Relaxed structures: amorphous Si55B24Ti21 oxide

A learned potential made each cell by melting and quenching, and DFT then relaxed it at 0 K.

A cell of the glass, with its volume free (B8O64Si19Ti7), relaxed in r2SCAN+rVV10:
98
Lattice="11.3776 0 0 0 11.3776 0 0 0 11.3776" pbc="T T T"
Si 7.974 3.809 0.162
O 7.125 10.533 0.217
O 7.336 7.898 0.387
O 3.304 8.061 0.447
O 9.499 3.616 0.727
Si 7.421 6.413 0.976
O 6.696 3.473 1.138
Si 6.812 9.245 1.139
B 3.913 8.946 1.328
O 3.993 4.316 1.371
Ti 2.274 4.996 1.451
O 5.258 9.03 1.469
O 6.024 5.933 1.669
O 11.296 1.537 1.927
Si 5.537 4.383 1.881
O 0.998 3.938 2.042
Ti 10.621 3.226 2.073
O 8.579 6.277 2.093
O 3.11 9.743 2.086
O 7.648 9.288 2.522
O 2.019 6.361 2.688
O 2.342 0.958 3.133
O 9.249 2.842 3.225
O 10.527 5.6 3.188
B 9.263 6.189 3.244
O 5.209 11.238 3.166
O 8.788 0.117 3.309
Si 0.725 1.052 3.255
O 5.534 3.952 3.437
Ti 3.402 10.893 3.449
O 0.191 10.954 3.682
Ti 0.646 6.521 3.789
Si 8.126 10.108 3.819
Si 8.586 1.573 3.979
O 0.328 8.288 4.047
O 6.99 1.789 4.075
O 0.352 2.204 4.377
O 8.79 6.676 4.423
B 5.625 10.857 4.418
Si 6.15 3.06 4.622
Si 0.717 9.766 4.641
O 9.165 9.242 4.717
O 2.351 9.825 4.682
O 6.85 10.427 4.785
O 4.607 8.027 5.25
O 4.518 10.806 5.269
O 9.377 1.529 5.414
O 7.262 3.913 5.429
O 3.638 5.899 5.499
O 1.234 5.957 5.472
Si 9.079 7.835 5.533
O 4.964 2.522 5.559
B 4.757 6.734 5.614
Si 10.751 2.392 5.667
B 2.474 6.473 5.828
O 10.229 3.907 5.97
O 5.862 6.161 6.165
O 0.204 10.059 6.155
Ti 3.737 9.37 6.274
O 10.386 7.407 6.392
O 7.813 7.897 6.525
O 2.342 7.631 6.593
Ti 8.522 3.945 6.682
B 4.556 2.246 6.823
O 0.166 1.867 6.953
O 3.333 2.72 7.227
Si 7.014 6.655 7.193
Ti 0.562 7.233 7.348
O 2.519 10.279 7.375
O 8.071 5.473 7.525
O 4.934 9.196 7.588
Si 0.939 10.151 7.626
O 5.349 1.52 7.697
O 8.329 2.529 7.777
O 0.587 8.714 8.329
Si 0.246 1.54 8.532
O 0.908 5.981 8.616
O 6.316 7.15 8.559
O 0.37 11.306 8.596
Si 2.958 2.924 8.8
Si 5.768 8.643 8.84
B 5.072 1.375 9.051
O 2.997 4.491 9.148
O 7.003 9.625 9.142
Si 8.733 1.95 9.233
O 1.519 2.301 9.155
O 10.343 2.065 9.361
O 8.355 0.413 9.53
O 4.096 2.131 9.645
Si 2.139 5.757 9.673
O 3.127 7.047 9.658
O 5.746 0.498 9.827
Si 7.063 10.966 10.029
O 4.811 8.632 10.143
O 7.887 2.856 10.262
B 3.739 7.893 10.539
O 7.801 5.382 11.16
O 1.661 5.481 11.192

A cell of the glass, with its volume free (B8O64Si19Ti7), relaxed in r2SCAN+rVV10:
98
Lattice="11.4268 0 0 0 11.4268 0 0 0 11.4268" pbc="T T T"
O 8.666 6.933 0.261
O 5.612 7.728 0.279
B 8.876 8.301 0.271
O 2.955 5.542 0.612
O 4.664 1.316 0.663
O 11.283 10.825 0.669
O 5.5 10.502 0.76
O 8.022 9.155 0.888
O 2.461 9.938 1.128
B 5.447 0.343 1.24
O 10.503 5.238 1.155
Ti 6.311 8.974 1.434
Ti 1.08 10.644 2.073
Si 2.756 5.291 2.184
O 6.236 0.662 2.318
O 3.303 3.798 2.567
Si 11.052 5.351 2.629
O 1.221 5.459 2.621
O 6.912 7.298 2.629
O 1.668 0.779 2.816
O 5.95 5.164 2.912
B 7.055 5.957 2.94
O 3.599 6.368 3.074
O 6.034 9.406 3.244
O 10.45 6.706 3.335
O 10.541 4.003 3.373
B 5.995 1.169 3.546
O 8.163 5.548 3.628
O 0.696 9.713 3.58
O 5.173 2.228 3.78
Si 3.923 3.218 3.962
Si 4.854 5.83 3.957
Si 6.635 8.211 4.182
Si 1.593 1.32 4.34
Si 9.143 6.663 4.316
O 6.63 0.526 4.599
O 0.109 1.877 4.617
O 8.264 8.004 4.574
O 2.744 2.391 4.695
Si 10.843 3.316 4.803
O 4.346 4.544 4.833
O 5.57 7.051 4.758
O 1.812 0.091 5.396
O 0.817 7.534 5.446
Ti 0.879 9.327 5.407
O 0.507 4.326 5.48
O 4.408 11.016 5.518
O 9.479 3.111 5.642
O 6.447 9.293 5.649
Si 6.006 10.906 5.628
O 9.771 6.164 5.739
Ti 0.139 5.986 6.08
O 2.485 9.365 6.338
Si 3.017 10.884 6.313
O 11.036 9.991 6.577
O 7.519 1.975 7.049
Si 8.607 3.185 7.001
O 7.825 4.608 7.083
O 7.407 6.95 7.097
O 6.528 11.227 7.14
Ti 7.129 8.684 7.424
B 8.161 5.871 7.497
O 3.141 0.162 7.735
B 7.174 0.857 7.759
O 8.703 9.474 7.783
O 0.257 5.754 7.852
Si 10.317 9.599 7.983
O 9.619 3.024 8.259
O 10.864 8.122 8.338
O 9.124 6.103 8.443
Si 10.634 6.597 8.753
O 6.05 8.531 8.825
O 1.842 2.05 9.007
O 7.441 0.669 9.069
Si 3 0.935 9.137
O 10.639 10.562 9.277
O 4.419 1.639 9.48
B 1.484 3.161 9.729
O 4.235 6.078 9.793
O 2.335 4.215 9.852
Ti 9.907 3.014 10.03
Ti 4.917 7.749 10.081
B 7.704 1.46 10.158
O 0.251 3.175 10.325
O 10.875 6.296 10.303
O 3.591 8.913 10.261
O 2.59 11.341 10.312
O 1.052 9.196 10.481
O 8.985 1.571 10.626
O 6.706 2.175 10.743
O 8.998 4.441 10.684
Si 3.544 4.904 10.666
Si 11.051 9.924 10.744
Si 5.091 2.239 10.834
Si 2.47 9.846 10.918
O 4.637 3.766 11.041
O 9.957 8.787 11.045
Si 9.718 5.753 11.301

A cell of the glass, with its volume free (B8O66Si19Ti8), relaxed in r2SCAN+rVV10:
101
Lattice="11.1613 0 0 0 11.1613 0 0 0 11.1613" pbc="T T T"
O 8.308 10.382 0.007
Si 8.171 5.499 0.082
B 1.456 7.085 0.21
O 10.634 9.322 0.198
O 7.339 4.134 0.305
Si 5.894 7.481 0.561
O 7.351 6.767 0.664
O 9.611 5.363 0.808
Ti 4.562 1.173 1.132
O 2.831 1.784 1.139
Si 9.451 9.995 1.074
O 0.532 6.868 1.172
Si 10.251 1.578 1.263
O 6.137 2.129 1.519
O 8.911 2.436 1.605
Si 7.421 3.116 1.589
O 0.493 2.186 1.765
O 10.025 0.097 1.89
B 1.853 2.402 1.864
Si 10.581 5.981 1.945
O 5.276 7.553 2.042
O 4.449 10.829 2.031
O 8.744 9.002 2.106
O 2.308 3.376 2.723
O 0.184 4.876 2.83
O 7.349 4.136 2.883
O 9.68 6.792 2.997
B 5.798 7.325 3.309
Si 8.623 7.96 3.322
O 2.602 5.922 3.355
Si 1.647 4.637 3.467
Ti 3.65 10.052 3.5
O 2.146 0.113 3.559
O 7.136 7.428 3.556
O 2.836 8.435 3.585
B 7.614 3.949 4.208
O 4.935 6.8 4.243
O 5.274 9.393 4.176
Si 3.322 7.042 4.267
O 7.866 2.687 4.653
O 9.098 8.727 4.681
O 6.447 0.442 4.966
Si 2.267 0.506 5.114
O 1.571 4.371 5.056
O 7.644 5.034 5.062
O 2.727 2.026 5.402
O 3.596 10.75 5.407
O 9.191 0.608 5.466
Si 7.692 1.302 5.456
B 9.955 8.475 5.678
O 10.657 7.28 5.823
Ti 5.457 10.152 5.78
O 2.865 6.991 5.86
O 0.963 0.184 6.029
Si 2.14 3.326 6.128
Si 8.029 5.172 6.627
Ti 10.415 0.083 6.655
O 10.263 9.383 6.684
O 9.505 4.526 6.854
O 4.604 8.723 6.878
O 6.965 9.927 6.942
O 7.437 1.685 7.032
O 0.823 2.957 7.002
O 3.311 3.937 7.089
O 8.045 6.701 7.219
Si 3.401 7.778 7.193
Ti 0.268 7.428 7.453
O 5.185 0.116 7.603
O 6.974 4.362 7.561
O 1.907 8.586 7.655
Ti 11.013 4.241 7.784
O 0.861 5.781 7.82
B 6.39 10.635 7.925
O 10.124 0.975 8.206
Ti 6.967 2.749 8.34
O 3.558 6.864 8.524
O 5.149 2.55 8.645
Si 3.721 3.355 8.55
B 1.817 9.639 8.619
Si 8.547 7.097 8.721
O 10.14 7.432 8.686
O 2.789 2.06 8.873
O 2.873 10.393 8.857
Ti 4.006 0.665 8.973
O 0.591 9.808 9.249
O 6.807 10.755 9.212
O 10.57 3.423 9.309
O 7.849 8.378 9.357
Si 9.823 1.972 9.463
O 8.237 2.318 9.554
O 3.774 4.52 9.639
O 8.37 5.78 9.657
Si 3.647 6.098 9.948
Si 7.265 9.606 10.231
B 0.465 9.172 10.476
O 4.7 0.594 10.589
O 4.947 6.615 10.741
O 1.498 8.284 10.693
O 10.362 1.324 10.825
O 2.366 6.161 10.957
O 6.06 8.972 11.106

A cell of the glass, with its volume free (B10O67Si19Ti7), relaxed in r2SCAN+rVV10:
103
Lattice="11.1145 0 0 0 11.1145 0 0 0 11.1145" pbc="T T T"
Si 1.177 0.258 0.054
Si 2.449 8.721 0.136
O 1.204 9.755 0.267
O 10.849 0.87 0.524
Ti 4.241 0.939 0.664
O 0.579 5.56 0.653
O 2.428 0.856 0.907
O 4.779 2.628 0.97
Ti 6.825 5.168 1.321
O 0.783 3.027 1.415
O 2.937 4.516 1.443
O 2.698 7.758 1.396
O 7.834 0.499 1.531
Si 1.326 4.532 1.666
O 7.21 6.884 1.658
O 5.025 7.817 1.722
O 8.174 4.065 1.8
Si 10.954 1.814 1.872
Si 4.208 3.711 2.034
B 6.365 7.897 1.985
B 3.807 7.437 2.177
O 4.673 0.186 2.319
O 5.428 4.719 2.357
O 9.604 2.356 2.522
O 6.876 9.048 2.491
B 8.648 3.289 2.812
O 0.481 0.78 2.95
Ti 7.832 10.455 2.981
O 0.991 4.847 3.21
O 9.584 10.171 3.226
O 3.687 6.654 3.283
B 3.772 10.944 3.252
O 3.803 2.889 3.351
O 3.37 9.633 3.413
B 2.946 2.084 4.027
Si 10.779 10.955 3.995
O 3.169 0.724 4.148
O 8.169 3.351 4.091
O 9.475 6.577 4.352
O 7.06 11.074 4.492
O 1.849 2.633 4.615
Si 1.399 4.221 4.639
O 0.686 9.94 4.709
Si 3.459 6.413 4.865
Ti 2.37 9.333 4.908
O 6.051 2.045 4.979
O 10.07 0.863 5.054
O 2.707 5.019 5.172
B 6.263 0.725 5.263
O 2.426 7.6 5.263
Si 7.23 3.103 5.356
O 0.097 4.171 5.588
O 4.841 6.448 5.71
Si 9.061 7.077 5.739
O 6.532 4.421 5.934
O 7.451 6.878 6.147
O 9.225 8.732 6.089
O 3.527 9.854 6.21
O 5.708 0.201 6.411
Si 6.206 5.936 6.434
O 8.009 2.326 6.625
Ti 10.181 1.192 6.787
B 0.14 3.859 6.916
O 0.799 0.561 7.022
O 9.89 6.403 7.081
Si 4.448 10.711 7.15
O 10.479 2.88 7.468
Si 9.069 9.351 7.558
O 3.332 0.83 7.678
O 1.083 4.496 7.673
O 9.325 10.953 7.652
O 1.151 7.54 7.819
O 5.955 5.883 8.064
Si 1.774 0.124 8.182
O 5.501 2.508 8.167
O 7.583 9.069 8.193
Si 10.744 7.079 8.254
Ti 7.335 2.57 8.36
O 2.045 9.674 8.38
O 2.971 3.344 8.476
O 4.871 10.035 8.528
O 10.066 8.547 8.602
Si 4.007 2.158 8.652
B 1.907 4.192 8.698
B 1.811 8.348 8.678
O 7.828 4.221 8.828
Si 6.973 5.54 9.288
O 1.336 0.711 9.606
O 7.886 1.421 9.641
O 10.898 6.2 9.616
O 7.953 6.818 9.615
Si 7.532 8.38 9.662
O 1.718 4.742 9.92
O 2.226 7.848 9.895
O 4.022 1.332 9.984
Si 5.1 9.714 10.082
O 5.963 8.364 10.151
B 0.681 5.537 10.398
O 6.272 5.115 10.687
O 8.25 9.479 10.658
Ti 7.745 0.097 10.927
O 5.893 10.927 10.86
O 3.743 9.696 10.953

A cell of the glass, with its volume free (B8O64Si19Ti7), relaxed in r2SCAN+rVV10:
98
Lattice="11.3634 0 0 0 11.3634 0 0 0 11.3634" pbc="T T T"
Si 6.279 4.452 0.079
O 2.378 4.35 0.168
O 0.694 2.351 0.422
O 6.883 2.981 0.405
O 9.408 2.106 0.473
Si 6.639 8.67 0.481
Si 2.221 2.804 0.634
O 11.106 5.432 0.814
O 5.128 8.197 0.772
Si 3.829 7.306 1.1
O 6.477 5.313 1.435
O 2.508 8.185 1.417
O 7.238 9.188 1.895
B 0.121 5.711 2.09
O 2.606 2.602 2.158
O 4.18 6.272 2.321
Si 5.691 5.822 2.743
O 11.115 6.916 2.651
O 0.8 4.723 2.767
Si 7.337 8.436 3.334
O 6.441 7.09 3.374
O 8.858 7.939 3.535
Si 2.409 2.167 3.665
O 1.326 0.969 3.853
O 5.67 4.674 3.894
B 1.46 4.743 3.964
Si 10.163 7.091 3.963
O 3.874 1.677 4.182
O 9.89 5.556 4.397
O 2.008 3.568 4.468
O 6.781 9.405 4.483
O 1.615 5.917 4.636
O 11.218 10.21 4.883
B 9.632 4.389 5.03
Si 0.932 0.023 5.131
O 10.573 3.394 5.164
O 10.773 7.918 5.2
O 4.136 6.467 5.353
O 8.39 4.188 5.547
Ti 5.24 5.124 5.594
B 10.512 9.229 5.557
O 4.68 9.41 5.586
O 2.327 10.692 5.598
B 6.069 9.42 5.675
Si 2.56 6.516 5.816
Ti 4.291 1.852 5.92
O 2.308 8.097 5.961
O 0.204 1.049 6.151
Si 3.188 9.449 6.2
O 4.332 3.705 6.303
Si 11.004 2.508 6.474
O 9.57 9.498 6.508
O 2.741 1.863 6.678
O 5.484 0.737 6.789
O 6.563 5.505 6.798
O 6.77 9.447 6.833
Si 7.648 4.322 6.964
O 2.451 5.542 7.104
O 6.907 2.92 7.257
O 0.692 3.424 7.285
Ti 2.477 3.676 7.322
O 9.727 2.289 7.468
O 3.266 9.64 7.793
Ti 8.334 9.365 7.86
Ti 6.462 1.357 8.141
O 8.744 4.59 8.172
O 8.126 7.67 8.442
O 0.782 10.309 8.698
Si 9.333 3.171 8.763
O 7.268 11.138 8.863
O 3.027 3.171 8.964
Si 2.394 10.301 8.96
O 2.901 0.454 9.117
O 9.551 9.92 9.231
O 5.208 1.732 9.368
O 8.124 2.337 9.523
Si 3.598 1.798 9.644
O 10.526 3.326 9.829
Si 10.927 10.517 9.788
Ti 8.194 6.538 9.878
O 10.81 0.753 10.063
O 7.033 5.12 10.189
B 7.117 10.904 10.23
O 9.889 6.144 10.287
O 2.631 9.362 10.269
O 6.57 9.739 10.633
O 0.635 7.11 10.75
Si 10.756 2.114 10.916
Si 7.952 1.98 11.141
O 4.699 4.275 11.143
B 10.997 6.233 11.07
O 7.43 0.464 11.183
O 3.251 1.847 11.209
O 3.552 6.365 11.16
O 0.058 9.836 11.207
B 3.542 4.999 11.252
O 7.624 7.523 11.264
Ti 1.407 8.616 11.355
